Relaxed structures: P63/mmc Pt2Si3(0001) on Fm-3m Au(111)

4 cells of Pt2Si3(0001) on 7 of Au(111), with [2-1-10] along [2-31]; the film is strained by −1.5% and −1.5% in the plane and +1.2% along its normal. The learned potential PET-MAD placed the film on the substrate, for up to three pairs of terminations. DFT then relaxed up to 6 Å on each side of the interface, with the rest of the substrate held and the rest of the film rigid, and the same atoms of each slab alone.

The interface (35 Au, 16 Pt and 24 Si atoms), relaxed in r2SCAN+rVV10:
75
Lattice="-1.4537 7.5535 0 -5.8147 -5.0357 0 0 0 35.84" pbc="T T F"
Au -5.813 -3.36 6.888
Au -4.359 -0.842 6.888
Au -1.452 -0.842 6.888
Au -5.813 1.676 6.888
Au -2.906 1.676 6.888
Au -4.359 4.194 6.888
Au -1.452 4.194 6.888
Au -4.361 -2.522 9.316
Au -5.814 -0.004 9.316
Au -2.907 -0.004 9.316
Au -4.361 2.514 9.316
Au -1.454 2.514 9.316
Au -2.907 5.032 9.316
Au -1.453 7.55 9.316
Au -5.815 -1.679 11.687
Au -2.907 -1.679 11.687
Au -4.361 0.839 11.687
Au -1.454 0.839 11.687
Au -5.815 3.357 11.687
Au -2.907 3.357 11.687
Au -1.454 5.875 11.687
Au -5.739 -3.346 13.991
Au -2.942 1.623 13.989
Au -1.478 4.27 13.994
Au -4.365 -0.82 14.117
Au -1.425 -0.832 14.13
Au -5.809 1.69 14.088
Au -4.358 4.194 14.151
Au -1.467 2.534 16.135
Au -5.494 -4.662 16.533
Au -4.256 2.116 16.54
Au -4.523 -2.003 16.63
Au -2.467 -0.081 16.597
Au -6.292 0.162 16.556
Au -3.248 4.722 16.66
Pt -4.359 0.068 18.644
Pt -5.109 3.865 18.649
Pt -2.239 6.403 18.648
Pt -1.478 2.668 18.76
Si -5.843 -4.09 19.459
Si -2.937 -1.608 19.496
Si -6.553 -0.259 19.477
Si -3.667 2.174 19.469
Si -4.377 0.1 21.048
Si -5.116 3.862 21.048
Si -2.212 6.421 21.048
Si -1.476 2.654 21.114
Pt -5.842 -4.079 21.938
Pt -2.935 -1.588 21.939
Pt -6.56 -0.271 21.944
Pt -3.662 2.195 21.941
Si -5.117 -1.994 23.263
Si -2.203 0.512 23.267
Si -5.837 1.788 23.294
Si -2.924 4.29 23.261
Pt -5.834 -4.113 24.658
Pt -2.927 -1.595 24.658
Pt -6.561 -0.336 24.658
Pt -3.654 2.182 24.658
Si -4.381 0.085 25.568
Si -1.474 2.603 25.568
Si -5.108 3.862 25.568
Si -2.2 6.379 25.568
Si -5.842 -4.104 27.072
Si -2.934 -1.586 27.072
Si -6.569 -0.327 27.072
Si -3.661 2.191 27.072
Pt -4.388 0.095 28.064
Pt -1.48 2.612 28.064
Pt -5.114 3.871 28.064
Pt -2.207 6.389 28.064
Si -5.115 -2.002 28.916
Si -2.207 0.516 28.916
Si -5.841 1.775 28.916
Si -2.934 4.292 28.916

The strained slab of P63/mmc Pt2Si3(0001) alone (16 Pt and 24 Si atoms), relaxed in r2SCAN+rVV10:
40
Lattice="-1.4537 7.5535 0 -5.8147 -5.0357 0 0 0 24" pbc="T T F"
Pt -4.372 0.122 6.921
Pt -1.467 2.643 6.922
Pt -5.1 3.9 6.922
Pt -2.191 6.42 6.922
Si -5.828 -4.072 7.588
Si -2.918 -1.557 7.588
Si -6.553 -0.296 7.588
Si -3.647 2.22 7.588
Si -4.37 0.125 9.267
Si -1.464 2.645 9.267
Si -5.097 3.903 9.267
Si -2.189 6.422 9.267
Pt -5.824 -4.068 10.073
Pt -2.916 -1.552 10.073
Pt -6.55 -0.292 10.073
Pt -3.644 2.225 10.073
Si -5.101 -1.985 11.448
Si -2.195 0.532 11.448
Si -5.829 1.792 11.448
Si -2.921 4.309 11.448
Pt -5.832 -4.098 12.804
Pt -2.925 -1.58 12.804
Pt -6.559 -0.321 12.804
Pt -3.652 2.197 12.804
Si -4.379 0.1 13.714
Si -1.472 2.618 13.714
Si -5.106 3.877 13.714
Si -2.198 6.395 13.714
Si -5.84 -4.088 15.219
Si -2.932 -1.571 15.219
Si -6.566 -0.312 15.219
Si -3.659 2.206 15.219
Pt -4.385 0.11 16.211
Pt -1.478 2.628 16.211
Pt -5.112 3.887 16.211
Pt -2.205 6.405 16.211
Si -5.112 -1.987 17.062
Si -2.205 0.531 17.062
Si -5.839 1.79 17.062
Si -2.932 4.308 17.062

The interface (35 Au, 16 Pt and 24 Si atoms), relaxed in r2SCAN+rVV10:
75
Lattice="-1.4537 7.5535 0 -5.8147 -5.0357 0 0 0 35.84" pbc="T T F"
Au -5.813 -3.36 6.877
Au -4.359 -0.842 6.877
Au -1.452 -0.842 6.877
Au -5.813 1.676 6.877
Au -2.906 1.676 6.877
Au -4.359 4.194 6.877
Au -1.452 4.194 6.877
Au -4.361 -2.522 9.305
Au -5.814 -0.004 9.305
Au -2.907 -0.004 9.305
Au -4.361 2.514 9.305
Au -1.454 2.514 9.305
Au -2.907 5.032 9.305
Au -1.453 7.55 9.305
Au -5.815 -1.679 11.676
Au -2.907 -1.679 11.676
Au -4.361 0.839 11.676
Au -1.454 0.839 11.676
Au -5.815 3.357 11.676
Au -2.907 3.357 11.676
Au -1.454 5.875 11.676
Au -5.854 -3.353 14.012
Au -1.494 -0.856 14.022
Au -4.331 -0.805 14.012
Au -5.806 1.724 14.025
Au -4.35 4.162 14.009
Au -1.409 4.173 14.02
Au -2.904 1.688 14.208
Au -4.367 -2.529 16.285
Au -0.094 -0.027 16.349
Au -5.792 0.077 16.343
Au -2.847 4.961 16.337
Au -2.97 -0.074 16.621
Au -1.381 2.488 16.64
Au -4.39 2.591 16.628
Si -1.371 0.057 18.512
Si -5.102 1.137 18.507
Si -2.309 3.826 18.511
Si -4.386 -2.514 18.651
Pt -3.578 -0.421 19.516
Pt -0.788 2.156 19.519
Pt -4.428 3.288 19.513
Pt -1.47 5.864 19.497
Si -5.804 -0.794 20.785
Si -6.6 2.956 20.784
Si -3.632 5.436 20.778
Si -2.928 1.698 20.856
Pt -3.664 -0.37 22.219
Pt -0.733 2.127 22.218
Pt -4.356 3.407 22.215
Pt -1.466 5.921 22.216
Si -4.37 -2.481 23.108
Si -1.475 0.034 23.104
Si -5.103 1.31 23.104
Si -2.181 3.814 23.104
Si -3.648 -0.38 24.627
Si -0.741 2.137 24.627
Si -4.375 3.396 24.627
Si -1.467 5.914 24.627
Pt -4.377 -2.479 25.536
Pt -1.469 0.039 25.536
Pt -5.103 1.298 25.536
Pt -2.196 3.816 25.536
Si -5.817 -0.784 26.977
Si -2.91 1.734 26.977
Si -6.544 2.993 26.977
Si -3.637 5.51 26.977
Pt -4.359 -2.455 28.269
Pt -1.452 0.063 28.269
Pt -5.086 1.321 28.269
Pt -2.179 3.839 28.269
Si -3.634 -0.355 29.003
Si -0.726 2.162 29.003
Si -4.36 3.421 29.003
Si -1.453 5.939 29.003

The strained slab of P63/mmc Pt2Si3(0001) alone (16 Pt and 24 Si atoms), relaxed in r2SCAN+rVV10:
40
Lattice="-1.4537 7.5535 0 -5.8147 -5.0357 0 0 0 24" pbc="T T F"
Si -4.416 -2.608 6.919
Si -1.509 -0.09 6.919
Si -5.143 1.169 6.919
Si -2.235 3.687 6.919
Pt -3.69 -0.515 7.605
Pt -0.783 2.003 7.605
Pt -4.417 3.262 7.605
Pt -1.51 5.78 7.605
Si -5.849 -0.855 9.004
Si -2.941 1.663 9.004
Si -6.575 2.922 9.004
Si -3.668 5.44 9.004
Pt -3.654 -0.368 10.331
Pt -0.747 2.15 10.331
Pt -4.381 3.409 10.331
Pt -1.474 5.926 10.331
Si -4.384 -2.479 11.242
Si -1.477 0.039 11.242
Si -5.111 1.298 11.242
Si -2.203 3.816 11.242
Si -3.669 -0.421 12.745
Si -0.762 2.097 12.745
Si -4.396 3.356 12.745
Si -1.489 5.874 12.745
Pt -4.398 -2.52 13.654
Pt -1.491 -0.002 13.654
Pt -5.125 1.257 13.654
Pt -2.218 3.775 13.654
Si -5.839 -0.825 15.095
Si -2.932 1.693 15.095
Si -6.566 2.952 15.095
Si -3.658 5.47 15.095
Pt -4.381 -2.496 16.388
Pt -1.474 0.022 16.388
Pt -5.108 1.281 16.388
Pt -2.2 3.799 16.388
Si -3.655 -0.396 17.121
Si -0.748 2.122 17.121
Si -4.382 3.381 17.121
Si -1.475 5.899 17.121

The interface (35 Au, 16 Pt and 24 Si atoms), relaxed in r2SCAN+rVV10:
75
Lattice="-1.4537 7.5535 0 -5.8147 -5.0357 0 0 0 35.84" pbc="T T F"
Au -5.813 -3.36 6.966
Au -4.359 -0.842 6.966
Au -1.452 -0.842 6.966
Au -5.813 1.676 6.966
Au -2.906 1.676 6.966
Au -4.359 4.194 6.966
Au -1.452 4.194 6.966
Au -4.361 -2.522 9.394
Au -5.814 -0.004 9.394
Au -2.907 -0.004 9.394
Au -4.361 2.514 9.394
Au -1.454 2.514 9.394
Au -2.907 5.032 9.394
Au -1.453 7.55 9.394
Au -5.815 -1.679 11.766
Au -2.907 -1.679 11.766
Au -4.361 0.839 11.766
Au -1.454 0.839 11.766
Au -5.815 3.357 11.766
Au -2.907 3.357 11.766
Au -1.454 5.875 11.766
Au -4.328 -0.828 14.122
Au -5.826 1.72 14.116
Au -4.363 4.213 14.052
Au -1.48 4.176 14.125
Au -5.856 -3.34 14.165
Au -1.423 -0.789 14.16
Au -2.886 1.653 14.162
Au -4.385 -2.582 16.439
Au -5.821 0.027 16.363
Au -4.283 2.567 16.436
Au -2.981 5.119 16.443
Au -2.99 0.079 16.717
Au -1.371 2.591 16.744
Au -1.468 7.485 16.725
Si -5.122 -3.64 18.588
Si -2.118 -1.256 18.589
Si -3.005 2.497 18.59
Si -5.849 0.047 18.723
Pt -4.378 4.243 19.643
Pt -3.64 0.423 19.682
Pt -0.795 2.991 19.687
Pt -1.453 6.809 19.684
Si -4.404 -1.666 20.585
Si -1.484 0.888 20.627
Si -5.077 2.14 20.585
Si -2.216 4.698 20.586
Si -3.667 0.391 22.118
Si -0.798 2.948 22.121
Si -4.398 4.2 22.1
Si -1.474 6.748 22.119
Pt -4.423 -1.699 23.032
Pt -5.1 2.088 23.034
Pt -2.224 4.649 23.033
Pt -1.501 0.841 23.06
Si -5.114 -3.73 24.407
Si -2.207 -1.212 24.407
Si -5.841 0.047 24.407
Si -2.934 2.565 24.407
Pt -4.389 -1.628 25.773
Pt -1.481 0.89 25.773
Pt -5.115 2.149 25.773
Pt -2.208 4.667 25.773
Si -3.662 0.47 26.57
Si -0.755 2.988 26.57
Si -4.389 4.247 26.57
Si -1.482 6.765 26.57
Si -4.391 -1.634 28.264
Si -1.484 0.884 28.264
Si -5.118 2.143 28.264
Si -2.21 4.661 28.264
Pt -3.663 0.465 28.912
Pt -0.756 2.982 28.912
Pt -4.39 4.241 28.912
Pt -1.483 6.759 28.912

The strained slab of P63/mmc Pt2Si3(0001) alone (16 Pt and 24 Si atoms), relaxed in r2SCAN+rVV10:
40
Lattice="-1.4537 7.5535 0 -5.8147 -5.0357 0 0 0 24" pbc="T T F"
Si -5.125 -3.738 7.002
Si -2.217 -1.22 7.002
Si -5.851 0.039 7.002
Si -2.944 2.557 7.002
Pt -3.672 0.456 7.797
Pt -0.764 2.974 7.797
Pt -4.399 4.232 7.797
Pt -1.491 6.75 7.797
Si -4.398 -1.641 8.774
Si -1.491 0.877 8.774
Si -5.125 2.135 8.774
Si -2.218 4.653 8.774
Si -3.668 0.464 10.301
Si -0.761 2.982 10.301
Si -4.395 4.241 10.301
Si -1.488 6.759 10.301
Pt -4.394 -1.631 11.178
Pt -1.486 0.887 11.178
Pt -5.121 2.146 11.178
Pt -2.213 4.664 11.178
Si -5.125 -3.734 12.551
Si -2.217 -1.216 12.551
Si -5.851 0.043 12.551
Si -2.944 2.561 12.551
Pt -4.399 -1.632 13.917
Pt -1.491 0.886 13.917
Pt -5.126 2.145 13.917
Pt -2.218 4.663 13.917
Si -3.672 0.466 14.714
Si -0.765 2.984 14.714
Si -4.399 4.243 14.714
Si -1.492 6.761 14.714
Si -4.401 -1.638 16.408
Si -1.494 0.88 16.408
Si -5.128 2.139 16.408
Si -2.221 4.656 16.408
Pt -3.674 0.46 17.056
Pt -0.766 2.978 17.056
Pt -4.401 4.237 17.056
Pt -1.493 6.755 17.056
